Relaxed point defects in Zr3GeN2 (P63/mmc)

Each is one defect in a periodic cell, named by the atoms that it adds and removes. Nearby atoms may have rearranged, and its site needn't be the most stable one. Unless it was free, the lattice is the bulk crystal's, which may come from another functional.

One interstitial Si atom (Ge14N28SiZr42), relaxed in r2SCAN with the lattice free:
85
Lattice="8.1073 -2.7829 0 1.5963 -8.4213 0 0 0 -19.2948" pbc="T T T"
Zr 4.848 -8.492 -19.252
Zr 3.236 -5.691 -19.255
Zr 6.475 -5.659 -19.251
Zr 1.617 -2.886 -19.259
Zr 4.864 -2.864 -19.254
Zr 8.116 -2.858 -19.264
Zr 8.092 -8.467 -19.25
N 8.084 -10.351 -17.958
N 3.227 -7.555 -17.961
N 6.468 -7.543 -17.956
N 1.616 -4.754 -17.959
N 4.852 -4.736 -17.957
N 8.106 -4.734 -17.957
N 3.242 -1.936 -17.963
Zr 6.463 -9.419 -16.628
Zr 1.597 -6.626 -16.635
Zr 4.852 -6.613 -16.635
Zr 8.093 -6.61 -16.636
Zr 3.235 -3.804 -16.638
Zr 6.483 -3.804 -16.635
Zr 1.617 -1.003 -16.638
Ge 4.824 -8.482 -14.476
Ge 8.081 -8.479 -14.476
Ge 3.233 -5.684 -14.476
Ge 6.469 -5.67 -14.476
Ge 1.61 -2.895 -14.476
Ge 4.857 -2.869 -14.476
Ge 8.105 -2.864 -14.476
Zr 6.463 -9.419 -12.325
Zr 1.597 -6.626 -12.317
Zr 4.852 -6.613 -12.318
Zr 8.093 -6.61 -12.317
Zr 3.235 -3.804 -12.315
Zr 6.483 -3.804 -12.318
Zr 1.617 -1.003 -12.315
N 8.084 -10.351 -10.995
N 3.227 -7.555 -10.991
N 6.468 -7.543 -10.996
N 1.616 -4.754 -10.993
N 4.852 -4.736 -10.995
N 8.106 -4.734 -10.996
N 3.242 -1.936 -10.989
Zr 4.848 -8.492 -9.701
Zr 8.092 -8.467 -9.703
Zr 3.236 -5.691 -9.698
Zr 6.475 -5.659 -9.702
Zr 1.617 -2.886 -9.693
Zr 4.864 -2.864 -9.698
Zr 8.116 -2.858 -9.689
N 6.457 -9.41 -8.378
N 1.625 -6.639 -8.403
N 4.829 -6.606 -8.384
N 8.129 -6.614 -8.404
N 3.221 -3.804 -8.385
N 6.495 -3.789 -8.391
N 1.624 -1.012 -8.397
Zr 8.058 -10.347 -7.09
Zr 6.46 -7.5 -7.097
Zr 8.071 -4.788 -7.079
Zr 3.231 -7.573 -6.987
Zr 1.615 -4.824 -7.029
Zr 4.837 -4.702 -7.029
Zr 3.213 -1.912 -6.989
Ge 5.229 -8.48 -4.829
Ge 8.021 -7.493 -4.829
Ge 1.476 -7.038 -4.829
Si 3.824 -5.962 -4.829
Ge 6.48 -5.134 -4.829
Ge 2.615 -3.552 -4.829
Ge 5.052 -2.6 -4.829
Ge 1.207 -1.045 -4.829
Zr 3.231 -7.573 -2.671
Zr 3.213 -1.912 -2.669
Zr 8.058 -10.347 -2.568
Zr 6.46 -7.5 -2.561
Zr 1.615 -4.824 -2.629
Zr 8.071 -4.788 -2.579
Zr 4.837 -4.702 -2.629
N 6.457 -9.41 -1.28
N 1.625 -6.639 -1.254
N 4.829 -6.606 -1.274
N 8.129 -6.614 -1.254
N 3.221 -3.804 -1.273
N 6.495 -3.789 -1.267
N 1.624 -1.012 -1.261
